Relaxed structures from a DFT study of these cases:
- a 2-atom In cluster on TiN(111), with a full layer of O in the places of the next N
- a single In adatom on TiN(111), with a full layer of O in the places of the next N
- a 3-atom In cluster on TiN(111), with a full layer of O in the places of the next N
- a 4-atom In cluster on TiN(111), with a full layer of O in the places of the next N

They can include metastable forms and reference structures, such as a clean host or a free molecule. Learned potentials proposed many of the starting structures, and made any amorphous part.

A slab (InN36O24Ti48), relaxed in r2SCAN+rVV10 with the first 48 atoms held:
109
Lattice="10.3475 0 0 -5.1737 8.9612 0 0 0 27.7" pbc="T T F"
O 1.725 0 2
O 6.898 0 2
O -0.862 1.494 2
O 4.311 1.494 2
O 1.725 2.987 2
O 6.898 2.987 2
O -0.862 4.481 2
O 4.311 4.481 2
O -3.449 5.974 2
O 1.725 5.974 2
O -0.862 7.468 2
O 4.311 7.468 2
Ti 3.449 0 2.95
Ti 8.623 0 2.95
Ti 0.862 1.494 2.95
Ti 6.036 1.494 2.95
Ti -1.725 2.987 2.95
Ti 3.449 2.987 2.95
Ti 0.862 4.481 2.95
Ti 6.036 4.481 2.95
Ti -1.725 5.974 2.95
Ti 3.449 5.974 2.95
Ti -4.312 7.468 2.95
Ti 0.862 7.468 2.95
N 0 0 4.17
N 5.174 0 4.17
N 2.587 1.494 4.17
N 7.761 1.494 4.17
N 0 2.987 4.17
N 5.174 2.987 4.17
N -2.587 4.481 4.17
N 2.587 4.481 4.17
N 0 5.974 4.17
N 5.174 5.974 4.17
N -2.587 7.468 4.17
N 2.587 7.468 4.17
Ti 1.725 0 5.389
Ti 6.898 0 5.389
Ti -0.862 1.494 5.389
Ti 4.311 1.494 5.389
Ti 1.725 2.987 5.389
Ti 6.898 2.987 5.389
Ti -0.862 4.481 5.389
Ti 4.311 4.481 5.389
Ti -3.449 5.974 5.389
Ti 1.725 5.974 5.389
Ti -0.862 7.468 5.389
Ti 4.311 7.468 5.389
N 3.447 0.002 6.611
N 0.862 1.493 6.608
N 6.035 1.491 6.611
N 3.452 2.987 6.612
N 8.621 2.985 6.603
N 0.865 4.48 6.603
N 6.035 4.48 6.608
N -1.726 5.976 6.603
N 3.452 5.974 6.612
N -4.313 7.47 6.611
N 0.862 7.468 6.608
N 3.447 8.959 6.611
Ti -0.002 0.005 7.825
Ti 2.582 1.497 7.825
Ti 7.763 1.497 7.823
Ti -0.001 2.988 7.812
Ti 5.18 2.988 7.825
Ti -2.586 4.48 7.811
Ti 2.581 4.479 7.821
Ti -0.001 5.972 7.809
Ti 5.179 5.971 7.824
Ti -2.585 7.462 7.821
Ti 2.582 7.463 7.824
Ti -0.002 8.954 7.824
N -0.862 4.481 9.032
N 1.724 0.001 9.068
N -0.856 1.484 9.056
N 4.311 1.494 9.068
N 1.73 2.978 9.056
N 6.887 2.988 9.056
N 4.312 4.481 9.068
N 1.729 5.984 9.055
N 6.887 5.974 9.056
N -0.856 7.477 9.055
N 4.311 7.468 9.067
N 1.724 8.96 9.068
Ti 8.615 2.973 10.216
Ti 0.879 4.482 10.217
Ti -1.732 5.99 10.217
Ti 3.44 0.007 10.314
Ti 8.616 -0.001 10.313
Ti 0.852 1.513 10.297
Ti 6.038 1.487 10.312
Ti 3.457 2.996 10.314
Ti 6.058 4.482 10.298
Ti 3.46 5.971 10.314
Ti -4.308 7.48 10.313
Ti 0.854 7.453 10.3
O 10.343 0.005 11.239
O 2.585 1.501 11.239
O 7.763 1.497 11.236
O 5.181 2.986 11.239
O 2.582 4.482 11.235
O 5.181 5.976 11.239
O -2.584 7.464 11.235
O 2.583 7.46 11.238
O -0.005 8.955 11.238
O -0.027 3.036 11.292
O -2.531 4.481 11.292
O -0.027 5.927 11.291
In -0.865 4.478 13.156

A slab (InN36O24Ti48), relaxed in r2SCAN+rVV10 with the first 48 atoms held:
109
Lattice="10.3475 0 0 -5.1737 8.9612 0 0 0 27.7" pbc="T T F"
O 1.725 0 2
O 6.898 0 2
O -0.862 1.494 2
O 4.311 1.494 2
O 1.725 2.987 2
O 6.898 2.987 2
O -0.862 4.481 2
O 4.311 4.481 2
O -3.449 5.974 2
O 1.725 5.974 2
O -0.862 7.468 2
O 4.311 7.468 2
Ti 3.449 0 2.95
Ti 8.623 0 2.95
Ti 0.862 1.494 2.95
Ti 6.036 1.494 2.95
Ti -1.725 2.987 2.95
Ti 3.449 2.987 2.95
Ti 0.862 4.481 2.95
Ti 6.036 4.481 2.95
Ti -1.725 5.974 2.95
Ti 3.449 5.974 2.95
Ti -4.312 7.468 2.95
Ti 0.862 7.468 2.95
N 0 0 4.17
N 5.174 0 4.17
N 2.587 1.494 4.17
N 7.761 1.494 4.17
N 0 2.987 4.17
N 5.174 2.987 4.17
N -2.587 4.481 4.17
N 2.587 4.481 4.17
N 0 5.974 4.17
N 5.174 5.974 4.17
N -2.587 7.468 4.17
N 2.587 7.468 4.17
Ti 1.725 0 5.389
Ti 6.898 0 5.389
Ti -0.862 1.494 5.389
Ti 4.311 1.494 5.389
Ti 1.725 2.987 5.389
Ti 6.898 2.987 5.389
Ti -0.862 4.481 5.389
Ti 4.311 4.481 5.389
Ti -3.449 5.974 5.389
Ti 1.725 5.974 5.389
Ti -0.862 7.468 5.389
Ti 4.311 7.468 5.389
N 0.862 1.493 6.599
N 6.038 1.493 6.613
N 3.451 2.989 6.606
N 8.62 2.988 6.606
N 0.862 4.483 6.606
N 6.035 4.481 6.614
N -1.726 5.975 6.613
N 3.448 5.972 6.613
N 0.862 7.467 6.614
N 6.036 7.465 6.606
N -1.722 8.959 6.606
N 3.446 8.96 6.606
Ti 5.167 0 7.825
Ti 2.588 1.493 7.806
Ti 7.766 1.493 7.826
Ti -0.002 2.988 7.806
Ti 5.166 2.986 7.824
Ti -2.584 4.475 7.825
Ti 2.583 4.474 7.825
Ti 0.002 5.967 7.825
Ti 5.176 5.979 7.825
Ti -2.59 7.472 7.826
Ti 2.59 7.472 7.825
Ti 5.172 8.959 7.807
N 9.463 1.494 9.035
N 1.736 3.006 9.035
N -3.438 8.942 9.035
N 6.895 0 9.067
N 4.309 1.494 9.066
N 6.895 2.987 9.068
N -0.861 4.478 9.066
N 4.313 4.483 9.067
N -3.447 5.971 9.067
N 1.726 5.976 9.068
N -0.861 7.464 9.067
N 4.312 7.47 9.066
Ti 0.862 1.495 10.115
Ti 3.45 0.011 10.293
Ti 6.057 1.494 10.308
Ti -1.714 2.993 10.295
Ti 3.451 2.978 10.296
Ti 0.853 4.477 10.297
Ti 6.038 4.482 10.313
Ti -1.735 5.993 10.308
Ti 3.441 5.96 10.308
Ti 0.862 7.47 10.313
Ti 6.027 7.471 10.291
Ti 3.457 8.955 10.292
O 5.17 0.003 11.238
O 7.779 1.494 11.246
O 5.17 2.985 11.237
O -2.583 4.478 11.237
O 2.578 4.464 11.246
O 0 5.97 11.236
O 5.173 5.978 11.238
O -2.596 7.484 11.246
O 2.59 7.469 11.238
O 0.027 0.044 11.286
O 2.536 1.492 11.284
O 0.025 2.942 11.283
In 0.86 1.449 13.178

A slab (InN36O24Ti48), relaxed in RPBE with the first 48 atoms held:
109
Lattice="10.3475 0 0 -5.1737 8.9612 0 0 0 27.7" pbc="T T F"
O 1.725 0 2
O 6.898 0 2
O -0.862 1.494 2
O 4.311 1.494 2
O 1.725 2.987 2
O 6.898 2.987 2
O -0.862 4.481 2
O 4.311 4.481 2
O -3.449 5.974 2
O 1.725 5.974 2
O -0.862 7.468 2
O 4.311 7.468 2
Ti 3.449 0 2.95
Ti 8.623 0 2.95
Ti 0.862 1.494 2.95
Ti 6.036 1.494 2.95
Ti -1.725 2.987 2.95
Ti 3.449 2.987 2.95
Ti 0.862 4.481 2.95
Ti 6.036 4.481 2.95
Ti -1.725 5.974 2.95
Ti 3.449 5.974 2.95
Ti -4.312 7.468 2.95
Ti 0.862 7.468 2.95
N 0 0 4.17
N 5.174 0 4.17
N 2.587 1.494 4.17
N 7.761 1.494 4.17
N 0 2.987 4.17
N 5.174 2.987 4.17
N -2.587 4.481 4.17
N 2.587 4.481 4.17
N 0 5.974 4.17
N 5.174 5.974 4.17
N -2.587 7.468 4.17
N 2.587 7.468 4.17
Ti 1.725 0 5.389
Ti 6.898 0 5.389
Ti -0.862 1.494 5.389
Ti 4.311 1.494 5.389
Ti 1.725 2.987 5.389
Ti 6.898 2.987 5.389
Ti -0.862 4.481 5.389
Ti 4.311 4.481 5.389
Ti -3.449 5.974 5.389
Ti 1.725 5.974 5.389
Ti -0.862 7.468 5.389
Ti 4.311 7.468 5.389
N 3.448 0.002 6.643
N 0.862 1.494 6.64
N 6.035 1.491 6.643
N 3.452 2.987 6.643
N 8.622 2.985 6.636
N 0.865 4.48 6.636
N 6.036 4.481 6.64
N -1.726 5.976 6.636
N 3.452 5.974 6.643
N -4.313 7.47 6.643
N 0.862 7.467 6.64
N 3.447 8.959 6.643
Ti -0.002 0.005 7.879
Ti 2.583 1.497 7.879
Ti 7.763 1.497 7.877
Ti -0.002 2.989 7.868
Ti 5.179 2.988 7.878
Ti -2.584 4.48 7.868
Ti 2.582 4.48 7.876
Ti -0.002 5.971 7.866
Ti 5.179 5.972 7.878
Ti -2.585 7.463 7.876
Ti 2.582 7.463 7.878
Ti -0.002 8.955 7.878
N 1.724 0.001 9.141
N -0.857 1.485 9.13
N 4.311 1.494 9.141
N 1.73 2.979 9.13
N 6.888 2.987 9.13
N -0.862 4.481 9.109
N 4.313 4.481 9.141
N 1.729 5.983 9.129
N 6.889 5.974 9.13
N -0.857 7.476 9.129
N 4.311 7.468 9.141
N 1.724 8.96 9.14
Ti 8.617 2.977 10.314
Ti 0.874 4.482 10.315
Ti -1.73 5.985 10.315
Ti 3.441 0.005 10.406
Ti 8.616 -0.001 10.404
Ti 0.853 1.51 10.388
Ti 6.038 1.487 10.404
Ti 3.456 2.995 10.405
Ti 6.054 4.481 10.388
Ti 3.458 5.97 10.405
Ti -4.308 7.478 10.405
Ti 0.855 7.455 10.39
O 10.343 0.004 11.366
O 2.585 1.5 11.366
O 7.762 1.496 11.363
O -0.022 3.026 11.416
O 5.18 2.986 11.366
O -2.542 4.481 11.416
O 2.584 4.481 11.363
O -0.022 5.936 11.415
O 5.18 5.976 11.366
O -2.585 7.465 11.363
O 2.584 7.461 11.366
O -0.004 8.956 11.366
In -0.866 4.476 13.396

A slab (InN36O24Ti48), relaxed in PBEsol with the first 48 atoms held:
109
Lattice="10.3475 0 0 -5.1737 8.9612 0 0 0 27.7" pbc="T T F"
O 1.725 0 2
O 6.898 0 2
O -0.862 1.494 2
O 4.311 1.494 2
O 1.725 2.987 2
O 6.898 2.987 2
O -0.862 4.481 2
O 4.311 4.481 2
O -3.449 5.974 2
O 1.725 5.974 2
O -0.862 7.468 2
O 4.311 7.468 2
Ti 3.449 0 2.95
Ti 8.623 0 2.95
Ti 0.862 1.494 2.95
Ti 6.036 1.494 2.95
Ti -1.725 2.987 2.95
Ti 3.449 2.987 2.95
Ti 0.862 4.481 2.95
Ti 6.036 4.481 2.95
Ti -1.725 5.974 2.95
Ti 3.449 5.974 2.95
Ti -4.312 7.468 2.95
Ti 0.862 7.468 2.95
N 0 0 4.17
N 5.174 0 4.17
N 2.587 1.494 4.17
N 7.761 1.494 4.17
N 0 2.987 4.17
N 5.174 2.987 4.17
N -2.587 4.481 4.17
N 2.587 4.481 4.17
N 0 5.974 4.17
N 5.174 5.974 4.17
N -2.587 7.468 4.17
N 2.587 7.468 4.17
Ti 1.725 0 5.389
Ti 6.898 0 5.389
Ti -0.862 1.494 5.389
Ti 4.311 1.494 5.389
Ti 1.725 2.987 5.389
Ti 6.898 2.987 5.389
Ti -0.862 4.481 5.389
Ti 4.311 4.481 5.389
Ti -3.449 5.974 5.389
Ti 1.725 5.974 5.389
Ti -0.862 7.468 5.389
Ti 4.311 7.468 5.389
N 3.448 0.002 6.597
N 0.862 1.494 6.594
N 6.035 1.491 6.597
N 3.452 2.987 6.597
N 8.622 2.985 6.59
N 0.864 4.48 6.59
N 6.036 4.481 6.594
N -1.726 5.976 6.59
N 3.452 5.974 6.597
N -4.313 7.47 6.597
N 0.862 7.467 6.594
N 3.447 8.959 6.597
Ti -0.002 0.006 7.801
Ti 2.582 1.497 7.801
Ti 7.762 1.496 7.799
Ti -0.001 2.988 7.792
Ti 5.179 2.989 7.801
Ti -2.585 4.48 7.792
Ti 2.583 4.48 7.799
Ti -0.001 5.972 7.79
Ti 5.179 5.972 7.801
Ti -2.585 7.464 7.798
Ti 2.582 7.463 7.8
Ti -0.002 8.955 7.8
N 1.723 0.003 9.032
N -0.858 1.485 9.022
N 4.311 1.494 9.031
N 1.73 2.979 9.021
N 6.888 2.987 9.022
N -0.862 4.481 9.001
N 4.314 4.481 9.032
N 1.73 5.983 9.021
N 6.888 5.975 9.021
N -0.857 7.477 9.021
N 4.311 7.468 9.031
N 1.723 8.959 9.032
Ti 8.615 2.974 10.178
Ti 0.877 4.481 10.178
Ti -1.732 5.988 10.178
Ti 3.441 0.005 10.267
Ti 0.853 1.51 10.251
Ti 6.038 1.487 10.265
Ti 3.456 2.995 10.267
Ti 6.054 4.481 10.252
Ti 3.458 5.97 10.267
Ti -4.308 7.478 10.266
Ti 0.854 7.455 10.253
Ti 3.442 8.96 10.266
O 10.343 0.004 11.194
O 2.585 1.499 11.194
O 7.762 1.496 11.193
O 5.179 2.986 11.194
O 2.583 4.481 11.193
O 5.179 5.976 11.194
O -2.585 7.465 11.193
O 2.584 7.461 11.194
O -0.004 8.956 11.194
O -0.025 3.031 11.251
O -2.537 4.481 11.251
O -0.025 5.931 11.251
In -0.863 4.48 13.112

A slab (In2N36O24Ti48), relaxed in r2SCAN+rVV10 with the first 48 atoms held:
110
Lattice="10.3475 0 0 -5.1737 8.9612 0 0 0 27.7" pbc="T T F"
O 1.725 0 2
O 6.898 0 2
O -0.862 1.494 2
O 4.311 1.494 2
O 1.725 2.987 2
O 6.898 2.987 2
O -0.862 4.481 2
O 4.311 4.481 2
O -3.449 5.974 2
O 1.725 5.974 2
O -0.862 7.468 2
O 4.311 7.468 2
Ti 3.449 0 2.95
Ti 8.623 0 2.95
Ti 0.862 1.494 2.95
Ti 6.036 1.494 2.95
Ti -1.725 2.987 2.95
Ti 3.449 2.987 2.95
Ti 0.862 4.481 2.95
Ti 6.036 4.481 2.95
Ti -1.725 5.974 2.95
Ti 3.449 5.974 2.95
Ti -4.312 7.468 2.95
Ti 0.862 7.468 2.95
N 0 0 4.17
N 5.174 0 4.17
N 2.587 1.494 4.17
N 7.761 1.494 4.17
N 0 2.987 4.17
N 5.174 2.987 4.17
N -2.587 4.481 4.17
N 2.587 4.481 4.17
N 0 5.974 4.17
N 5.174 5.974 4.17
N -2.587 7.468 4.17
N 2.587 7.468 4.17
Ti 1.725 0 5.389
Ti 6.898 0 5.389
Ti -0.862 1.494 5.389
Ti 4.311 1.494 5.389
Ti 1.725 2.987 5.389
Ti 6.898 2.987 5.389
Ti -0.862 4.481 5.389
Ti 4.311 4.481 5.389
Ti -3.449 5.974 5.389
Ti 1.725 5.974 5.389
Ti -0.862 7.468 5.389
Ti 4.311 7.468 5.389
N 3.451 0.003 6.615
N 8.62 0.002 6.608
N 0.862 1.492 6.608
N 6.033 1.497 6.616
N 3.448 2.984 6.612
N 8.619 2.987 6.613
N 0.862 4.477 6.608
N 6.039 4.48 6.613
N -1.723 5.974 6.609
N 3.451 5.972 6.603
N -4.308 7.466 6.609
N 0.861 7.471 6.608
Ti 2.577 1.494 7.84
Ti 7.761 1.488 7.831
Ti 0.001 2.981 7.828
Ti 5.167 2.995 7.835
Ti -2.584 4.487 7.841
Ti 2.592 4.485 7.822
Ti 0.004 5.976 7.818
Ti 5.168 5.972 7.823
Ti -2.584 7.463 7.829
Ti 2.588 7.463 7.817
Ti 0.006 8.957 7.835
Ti 5.172 8.959 7.815
N 1.721 5.983 9.039
N 4.311 7.473 9.038
N 1.731 0.011 9.061
N 6.891 0.009 9.056
N -0.858 1.499 9.066
N 4.313 1.495 9.078
N 1.732 2.97 9.056
N 6.896 2.988 9.078
N -0.879 4.48 9.056
N 4.316 4.473 9.065
N -3.442 5.963 9.061
N -0.864 7.467 9.071
Ti 8.603 0.003 10.232
Ti 0.85 4.453 10.178
Ti 3.448 5.968 10.21
Ti -4.28 7.466 10.206
Ti 3.455 0.007 10.326
Ti 0.849 1.49 10.311
Ti 6.03 1.513 10.33
Ti 3.438 2.993 10.303
Ti 8.619 2.989 10.326
Ti 6.036 4.498 10.307
Ti -1.714 5.984 10.307
Ti 0.878 7.484 10.255
O 7.761 1.488 11.247
O -2.587 7.469 11.25
O 0.008 8.96 11.249
O 2.576 1.491 11.254
O 0.002 2.994 11.255
O 5.166 2.998 11.253
O -2.578 4.488 11.255
O 2.549 4.52 11.307
O 0.054 5.961 11.311
O 5.148 6.029 11.305
O 2.622 7.438 11.327
O 5.148 8.91 11.309
In 4.522 7.513 13.124
In 1.4 5.473 13.172

A slab (In2N36O24Ti48), relaxed in r2SCAN+rVV10 with the first 48 atoms held:
110
Lattice="10.3475 0 0 -5.1737 8.9612 0 0 0 27.7" pbc="T T F"
O 1.725 0 2
O 6.898 0 2
O -0.862 1.494 2
O 4.311 1.494 2
O 1.725 2.987 2
O 6.898 2.987 2
O -0.862 4.481 2
O 4.311 4.481 2
O -3.449 5.974 2
O 1.725 5.974 2
O -0.862 7.468 2
O 4.311 7.468 2
Ti 3.449 0 2.95
Ti 8.623 0 2.95
Ti 0.862 1.494 2.95
Ti 6.036 1.494 2.95
Ti -1.725 2.987 2.95
Ti 3.449 2.987 2.95
Ti 0.862 4.481 2.95
Ti 6.036 4.481 2.95
Ti -1.725 5.974 2.95
Ti 3.449 5.974 2.95
Ti -4.312 7.468 2.95
Ti 0.862 7.468 2.95
N 0 0 4.17
N 5.174 0 4.17
N 2.587 1.494 4.17
N 7.761 1.494 4.17
N 0 2.987 4.17
N 5.174 2.987 4.17
N -2.587 4.481 4.17
N 2.587 4.481 4.17
N 0 5.974 4.17
N 5.174 5.974 4.17
N -2.587 7.468 4.17
N 2.587 7.468 4.17
Ti 1.725 0 5.389
Ti 6.898 0 5.389
Ti -0.862 1.494 5.389
Ti 4.311 1.494 5.389
Ti 1.725 2.987 5.389
Ti 6.898 2.987 5.389
Ti -0.862 4.481 5.389
Ti 4.311 4.481 5.389
Ti -3.449 5.974 5.389
Ti 1.725 5.974 5.389
Ti -0.862 7.468 5.389
Ti 4.311 7.468 5.389
N 3.451 0.002 6.607
N 0.86 1.493 6.602
N 6.04 1.494 6.616
N -1.727 2.989 6.611
N 3.452 2.986 6.606
N 0.86 4.482 6.606
N 6.037 4.479 6.615
N -1.726 5.975 6.607
N 3.448 5.973 6.609
N 0.865 7.47 6.612
N 6.033 7.466 6.608
N 3.447 8.959 6.612
Ti 0.002 0.006 7.824
Ti 5.168 0.002 7.829
Ti 2.582 1.496 7.817
Ti 7.771 1.496 7.833
Ti 0.001 2.979 7.821
Ti 5.165 2.983 7.835
Ti -2.582 4.488 7.839
Ti 2.587 4.475 7.815
Ti -0.006 5.977 7.825
Ti 5.169 5.976 7.83
Ti -2.588 7.468 7.814
Ti 2.591 7.461 7.839
N 1.736 2.985 9.038
N -3.444 8.959 9.037
N 6.9 0.002 9.077
N 4.323 1.497 9.056
N 9.476 1.494 9.064
N 6.898 2.986 9.077
N -0.881 4.484 9.053
N 4.31 4.482 9.071
N -3.443 5.964 9.062
N 1.733 5.99 9.054
N -0.859 7.461 9.065
N 4.299 7.468 9.061
Ti 3.462 0.018 10.226
Ti 0.856 1.501 10.212
Ti 0.845 4.505 10.166
Ti 6.019 7.443 10.209
Ti 6.057 1.492 10.331
Ti -1.714 2.994 10.301
Ti 3.454 2.966 10.262
Ti 6.041 4.476 10.325
Ti -1.723 5.991 10.309
Ti 3.454 5.961 10.305
Ti 0.866 7.471 10.331
Ti 3.468 8.953 10.303
O 5.17 0.001 11.245
O 5.169 2.98 11.248
O 5.174 5.974 11.249
O 2.547 1.473 11.322
O 7.773 1.496 11.252
O 0.05 3.005 11.305
O 2.545 4.446 11.31
O -2.582 4.491 11.254
O 0.009 5.966 11.258
O -2.616 7.516 11.309
O 2.586 7.456 11.255
O -5.113 8.959 11.305
In -3.491 8.794 13.117
In 1.371 3.652 13.182

A slab (In2N36O24Ti48), relaxed in r2SCAN+rVV10 with the first 48 atoms held:
110
Lattice="10.3475 0 0 -5.1737 8.9612 0 0 0 27.7" pbc="T T F"
O 1.725 0 2
O 6.898 0 2
O -0.862 1.494 2
O 4.311 1.494 2
O 1.725 2.987 2
O 6.898 2.987 2
O -0.862 4.481 2
O 4.311 4.481 2
O -3.449 5.974 2
O 1.725 5.974 2
O -0.862 7.468 2
O 4.311 7.468 2
Ti 3.449 0 2.95
Ti 8.623 0 2.95
Ti 0.862 1.494 2.95
Ti 6.036 1.494 2.95
Ti -1.725 2.987 2.95
Ti 3.449 2.987 2.95
Ti 0.862 4.481 2.95
Ti 6.036 4.481 2.95
Ti -1.725 5.974 2.95
Ti 3.449 5.974 2.95
Ti -4.312 7.468 2.95
Ti 0.862 7.468 2.95
N 0 0 4.17
N 5.174 0 4.17
N 2.587 1.494 4.17
N 7.761 1.494 4.17
N 0 2.987 4.17
N 5.174 2.987 4.17
N -2.587 4.481 4.17
N 2.587 4.481 4.17
N 0 5.974 4.17
N 5.174 5.974 4.17
N -2.587 7.468 4.17
N 2.587 7.468 4.17
Ti 1.725 0 5.389
Ti 6.898 0 5.389
Ti -0.862 1.494 5.389
Ti 4.311 1.494 5.389
Ti 1.725 2.987 5.389
Ti 6.898 2.987 5.389
Ti -0.862 4.481 5.389
Ti 4.311 4.481 5.389
Ti -3.449 5.974 5.389
Ti 1.725 5.974 5.389
Ti -0.862 7.468 5.389
Ti 4.311 7.468 5.389
N 3.453 0 6.613
N 8.621 0.001 6.609
N 0.863 1.496 6.609
N 6.034 1.491 6.613
N -1.725 2.989 6.603
N 3.451 2.985 6.614
N 0.866 4.481 6.613
N 6.034 4.481 6.609
N -1.724 5.977 6.609
N 3.447 5.972 6.613
N -4.312 7.469 6.602
N 0.864 7.465 6.614
Ti 2.582 1.491 7.833
Ti 7.762 1.503 7.821
Ti -0.008 2.991 7.822
Ti 5.181 2.99 7.833
Ti -2.581 4.473 7.818
Ti 2.592 4.478 7.836
Ti -0.006 5.97 7.834
Ti 5.175 5.985 7.822
Ti -2.596 7.472 7.824
Ti 2.592 7.471 7.832
Ti -5.169 8.955 7.822
Ti 0.002 8.956 7.836
N -0.864 1.497 9.041
N -3.452 5.978 9.042
N 6.886 -0.001 9.065
N 4.312 1.493 9.08
N 1.732 2.998 9.066
N 6.894 2.975 9.054
N -0.85 4.478 9.054
N 4.3 4.48 9.065
N 1.725 5.973 9.079
N -0.856 7.477 9.065
N 4.307 7.456 9.055
N -3.437 8.959 9.055
Ti 0.874 1.494 10.222
Ti -1.745 3.021 10.234
Ti 6.027 4.472 10.221
Ti -1.713 5.976 10.222
Ti -4.332 7.504 10.239
Ti 3.441 8.951 10.223
Ti 6.044 1.486 10.314
Ti 3.458 2.967 10.342
Ti 0.862 4.467 10.312
Ti 3.46 5.971 10.311
Ti 0.871 7.449 10.34
Ti -1.729 8.946 10.308
O 2.579 1.49 11.249
O 5.182 2.992 11.248
O -0.008 5.969 11.249
O 2.595 7.473 11.248
O -0.026 0.044 11.306
O 7.815 1.5 11.304
O -0.033 2.943 11.305
O -2.613 4.525 11.306
O 2.594 4.47 11.251
O 5.228 5.979 11.304
O -2.619 7.423 11.305
O 0.008 8.951 11.252
In -0.857 1.49 13.121
In -3.43 5.939 13.123

A slab (In2N36O24Ti48), relaxed in RPBE with the first 48 atoms held:
110
Lattice="10.3475 0 0 -5.1737 8.9612 0 0 0 27.7" pbc="T T F"
O 1.725 0 2
O 6.898 0 2
O -0.862 1.494 2
O 4.311 1.494 2
O 1.725 2.987 2
O 6.898 2.987 2
O -0.862 4.481 2
O 4.311 4.481 2
O -3.449 5.974 2
O 1.725 5.974 2
O -0.862 7.468 2
O 4.311 7.468 2
Ti 3.449 0 2.95
Ti 8.623 0 2.95
Ti 0.862 1.494 2.95
Ti 6.036 1.494 2.95
Ti -1.725 2.987 2.95
Ti 3.449 2.987 2.95
Ti 0.862 4.481 2.95
Ti 6.036 4.481 2.95
Ti -1.725 5.974 2.95
Ti 3.449 5.974 2.95
Ti -4.312 7.468 2.95
Ti 0.862 7.468 2.95
N 0 0 4.17
N 5.174 0 4.17
N 2.587 1.494 4.17
N 7.761 1.494 4.17
N 0 2.987 4.17
N 5.174 2.987 4.17
N -2.587 4.481 4.17
N 2.587 4.481 4.17
N 0 5.974 4.17
N 5.174 5.974 4.17
N -2.587 7.468 4.17
N 2.587 7.468 4.17
Ti 1.725 0 5.389
Ti 6.898 0 5.389
Ti -0.862 1.494 5.389
Ti 4.311 1.494 5.389
Ti 1.725 2.987 5.389
Ti 6.898 2.987 5.389
Ti -0.862 4.481 5.389
Ti 4.311 4.481 5.389
Ti -3.449 5.974 5.389
Ti 1.725 5.974 5.389
Ti -0.862 7.468 5.389
Ti 4.311 7.468 5.389
N 3.451 0.002 6.643
N 0.861 1.494 6.637
N 6.038 1.493 6.649
N 3.451 2.986 6.641
N 8.62 2.988 6.644
N 0.861 4.482 6.637
N 6.036 4.478 6.647
N -1.726 5.975 6.638
N 3.45 5.973 6.641
N 0.865 7.47 6.642
N 6.036 7.466 6.642
N 3.448 8.96 6.645
Ti 0.004 0.005 7.88
Ti 2.581 1.494 7.883
Ti 7.768 1.495 7.886
Ti 0.001 2.983 7.877
Ti 5.167 2.984 7.889
Ti -2.584 4.488 7.89
Ti 2.587 4.477 7.871
Ti -0.007 5.98 7.875
Ti 5.168 5.974 7.883
Ti -2.582 7.464 7.875
Ti 2.591 7.462 7.89
Ti 0 8.955 7.887
N 1.726 0.003 9.118
N 6.901 0.005 9.148
N 4.319 1.5 9.139
N 9.48 1.493 9.142
N 1.74 2.976 9.114
N 6.896 2.986 9.149
N -0.883 4.483 9.12
N 4.31 4.478 9.148
N 1.733 5.989 9.118
N 6.901 5.963 9.134
N -0.859 7.46 9.139
N 4.3 7.47 9.133
Ti 0.859 4.477 10.234
Ti 3.454 0.012 10.33
Ti 0.855 1.512 10.345
Ti 6.027 7.457 10.299
Ti 6.041 1.489 10.425
Ti -1.715 2.991 10.394
Ti 3.437 2.982 10.391
Ti 6.041 4.482 10.416
Ti -1.72 5.981 10.382
Ti 3.458 5.967 10.394
Ti 0.864 7.472 10.391
Ti 3.454 8.951 10.398
O 2.561 1.464 11.425
O 7.768 1.496 11.378
O 0.022 3.022 11.417
O 5.171 2.984 11.377
O -2.579 4.488 11.385
O 2.543 4.482 11.428
O 0.021 5.945 11.432
O 5.173 5.977 11.375
O -2.611 7.502 11.438
O 2.586 7.453 11.385
O -5.126 8.958 11.433
O -0.001 8.959 11.373
In 0.901 4.62 13.372
In -3.529 8.679 13.363
